Relaxed structures from a DFT study of the gas-phase protolysis Al(C2H5)3 + HCOOH → Al(C2H5)2(HCOO) + C2H6

They can include metastable forms and fragments. Learned potentials proposed many of the starting structures.

A free molecule (1 Al, 5 C, 11 H and 2 O atoms, singlet), relaxed in ωB97X-D3(BJ):
19
pbc="F F F"
Al 0.178 -0.068 0.047
C 1.431 1.256 0.735
H 2.332 1.259 0.095
H 1.791 0.925 1.727
C 0.85 2.676 0.834
H 1.579 3.407 1.224
H 0.518 3.046 -0.151
H -0.028 2.708 1.501
C 0.476 -1.972 -0.236
H 1.344 -2.1 -0.91
H 0.792 -2.429 0.721
C -0.742 -2.721 -0.799
H -1.054 -2.31 -1.774
H -1.612 -2.642 -0.125
H -0.547 -3.797 -0.95
O -0.937 0.685 -1.351
C -1.872 0.708 -0.496
H -2.873 1.09 -0.76
O -1.626 0.28 0.671

The reactants' complex (1 Al, 7 C, 17 H and 2 O atoms, singlet), relaxed in ωB97X-D3(BJ):
27
pbc="F F F"
Al 0.427 -0.016 -0.282
C 1.876 1.302 -0.109
H 2.379 1.414 -1.088
H 2.657 0.912 0.569
C 1.396 2.674 0.39
H 2.206 3.421 0.459
H 0.625 3.101 -0.275
H 0.94 2.602 1.392
C -0.862 0.043 1.265
H -1.75 -0.623 1.249
H -1.235 1.055 1.51
C 0.025 -0.447 2.432
H 0.404 -1.466 2.247
H -0.506 -0.468 3.398
H 0.906 0.204 2.56
C 0.73 -1.84 -0.964
H 1.304 -1.794 -1.908
H 1.385 -2.386 -0.258
C -0.564 -2.639 -1.179
H -1.237 -2.145 -1.904
H -1.136 -2.746 -0.241
H -0.391 -3.659 -1.565
O -0.604 0.752 -1.811
C -1.824 0.834 -1.906
H -2.301 1.211 -2.826
O -2.677 0.503 -0.98
H -2.173 0.199 -0.176
